Relaxed structures from a DFT study of an O vacancy holding one H in amorphous In-Sn oxide (In:Sn = 9:1)

They can include metastable forms and reference structures, such as a clean host or a free molecule. Learned potentials proposed many of the starting structures, and made any amorphous part.

A periodic cell (HIn54O92Sn6, charge +1), relaxed in HSE06:
153
Lattice="12.6085 0 0 0 12.6085 0 0 0 12.6085" pbc="T T T"
In 6.213 1.658 0.025
O 12.177 8.528 0.087
O 9.199 9.551 0.127
O 10.138 6.658 0.414
O 5.851 11.07 0.508
In 12.266 6.212 0.635
In 5.933 4.738 0.707
In 4.186 9.77 0.74
O 0.053 11.832 0.713
In 1.007 9.858 0.829
In 11.927 2.849 0.909
O 2.671 11.167 0.929
In 2.525 0.615 0.998
In 8.28 11.201 0.96
O 9.828 3.93 1.185
O 7.417 0.427 1.462
O 4.612 1.038 1.52
O 2.206 6.363 1.5
In 10.577 8.653 1.499
O 1.256 2.184 1.734
In 8.723 2.208 1.735
O 6.747 3.014 1.677
In 2.286 4.202 1.778
In 6.904 8.046 1.934
O 10.735 1.416 2.041
O 0.05 4.599 2.038
In 9.198 5.72 2.029
O 4.719 8.202 2.02
O 4.372 4.259 2.118
O 7.028 5.85 2.277
Sn 5.796 12.197 2.368
O 12.064 9.899 2.484
O 9.7 11.304 2.485
O 11.855 7.192 2.611
O 8.934 7.86 2.592
In 11.636 11.997 2.558
O 7.135 10.576 2.847
Sn 3.032 7.42 2.931
O 2.123 9.19 2.888
H 1.224 12.469 3.139
In 5.304 2.741 3.173
O 4.573 10.893 3.218
O 2.098 0.232 3.329
O 8.89 2.655 3.807
In 1.061 2.154 3.944
O 2.317 3.76 3.918
In 12.176 5.53 3.931
O 5.969 0.903 3.951
O 9.965 5.625 4.038
In 0.254 8.719 4
In 5.964 5.935 4.135
O 6.688 8.019 4.097
In 10.53 1.476 4.236
O 1.485 6.809 4.189
In 2.812 10.938 4.222
In 8.719 10.97 4.266
O 4.057 6.677 4.523
O 11.855 3.066 4.587
In 5.827 9.803 4.593
In 8.844 7.456 4.713
O 5.587 4.021 4.802
O 0.966 10.591 5.027
O 9.572 9.32 5.067
In 8.85 4.214 5.176
O 9.321 0.076 5.335
In 2.506 5.262 5.367
O 7.604 5.918 5.485
O 6.965 11.21 5.616
O 11.898 7.937 5.666
O 4.001 9.729 5.654
In 7.025 0.844 5.77
O 0.354 5.161 5.96
O 3.113 12.462 5.976
O 1.151 1.776 6.157
O 7.708 2.793 6.253
In 0.859 12.255 6.277
In 12.094 3.334 6.73
In 4.25 8.035 6.839
O 5.301 1.79 6.877
In 3.162 1.895 6.933
In 5.818 3.903 6.896
O 3.407 4.044 6.863
O 10.151 4.382 6.921
In 10.551 9.112 6.908
O 6.342 8.734 7.09
O 10.58 1.743 7.205
O 2.481 6.703 7.171
In 0.412 7.072 7.159
O 9.248 7.379 7.184
O 11.684 11.583 7.161
O 5.115 6.203 7.316
Sn 9.84 12.458 7.398
In 3.677 11.097 7.464
O 7.816 0.255 7.691
In 7.184 6.871 7.655
O 9.275 10.52 7.739
In 7.186 10.593 7.759
In 8.842 2.956 7.99
O 7.489 4.76 8.055
O 1.769 11.719 8.152
O 12.104 8.82 8.273
In 10.128 5.927 8.359
O 3.51 9.248 8.357
Sn 3.544 5.491 8.513
O 5.434 11.616 8.469
O 12.58 3.238 8.77
O 12.132 6.205 8.821
In 5.692 1.102 8.858
O 3.547 1.514 9.007
In 0.006 10.803 8.954
O 4.921 4.167 9.127
O 10.086 0.14 9.396
O 7.218 2.415 9.355
In 11.542 1.723 9.626
O 2.287 4.499 9.651
O 9.743 2.776 9.844
O 7.049 6.751 9.784
O 3.555 7.062 10.015
O 7.504 10.317 9.957
O 0.229 0.07 10.09
In 2.308 0.16 10.068
In 6.751 4.4 10.093
In 0.296 4.773 10.219
O 9.638 5.447 10.233
O 1.111 9.522 10.248
O 9.895 8.222 10.288
Sn 3.036 9.175 10.315
In 8.506 1.001 10.512
In 12.07 8.215 10.537
O 3.52 11.181 10.513
O 11.249 10.474 10.597
Sn 9.303 10.091 10.763
In 5.679 11.1 10.794
O 6.331 0.439 10.866
In 3.424 3.202 10.905
In 5.652 7.369 11.097
O 4.904 9.233 11.228
O 0.649 6.56 11.348
In 8.693 6.894 11.423
In 9.638 3.881 11.649
O 2.701 1.381 11.69
O 5.355 3.277 11.684
In 11.438 12.254 11.746
O 11.365 1.698 11.8
O 9.205 11.954 11.763
O 11.789 4.347 11.942
O 7.631 4.967 11.914
In 2.7 6.407 12.015
O 8.317 2.179 12.198
O 2.292 4.315 12.295
O 4.73 6.044 12.291
O 2.624 8.643 12.341
O 7.137 7.811 12.526
